Relaxed structures: Fm-3m Ag(100) on Fm-3m BaO(100)

9 cells of Ag(100) on 5 of BaO(100), with [01-1] along [01-3]; the film is strained by +0.7% and +0.7% in the plane and −1.0% along its normal. The learned potential PET-MAD placed the film on the substrate, for up to three pairs of terminations. DFT then relaxed up to 6 Å on each side of the interface, with the rest of the substrate held and the rest of the film rigid, and the same atoms of each slab alone.

The strained slab of Fm-3m Ag(100) alone (Ag54), relaxed in r2SCAN+rVV10:
54
Lattice="3.9007 7.8013 0 -7.8013 3.9007 0 0 0 24" pbc="T T F"
Ag -1.225 1.292 6.978
Ag -3.825 2.593 6.978
Ag -6.426 3.893 6.978
Ag 0.076 3.893 6.978
Ag -2.525 5.193 6.978
Ag -5.125 6.493 6.978
Ag 1.376 6.493 6.978
Ag -1.225 7.794 6.978
Ag -3.825 9.094 6.978
Ag 0.726 1.942 8.948
Ag -1.874 3.242 8.948
Ag -4.475 4.543 8.948
Ag 2.026 4.543 8.948
Ag -0.574 5.843 8.948
Ag -3.175 7.143 8.948
Ag 3.326 7.143 8.948
Ag 0.726 8.443 8.948
Ag -1.874 9.744 8.948
Ag -1.224 1.292 10.967
Ag -3.824 2.592 10.967
Ag -6.425 3.892 10.967
Ag 0.077 3.892 10.967
Ag -2.524 5.192 10.967
Ag -5.124 6.492 10.967
Ag 1.377 6.492 10.967
Ag -1.224 7.793 10.967
Ag -3.824 9.093 10.967
Ag 0.728 1.941 13.01
Ag -1.873 3.241 13.01
Ag -4.473 4.542 13.01
Ag 2.028 4.542 13.01
Ag -0.573 5.842 13.01
Ag -3.173 7.142 13.01
Ag 3.328 7.142 13.01
Ag 0.728 8.442 13.01
Ag -1.873 9.742 13.01
Ag -1.226 1.289 15.039
Ag -3.827 2.589 15.039
Ag -6.427 3.89 15.039
Ag 0.074 3.89 15.039
Ag -2.527 5.19 15.039
Ag -5.127 6.49 15.039
Ag 1.374 6.49 15.039
Ag -1.226 7.79 15.039
Ag -3.827 9.091 15.039
Ag 0.724 1.941 17.024
Ag -1.877 3.241 17.024
Ag -4.477 4.542 17.024
Ag 2.024 4.542 17.024
Ag -0.577 5.842 17.024
Ag -3.177 7.142 17.024
Ag 3.324 7.142 17.024
Ag 0.724 8.442 17.024
Ag -1.877 9.742 17.024
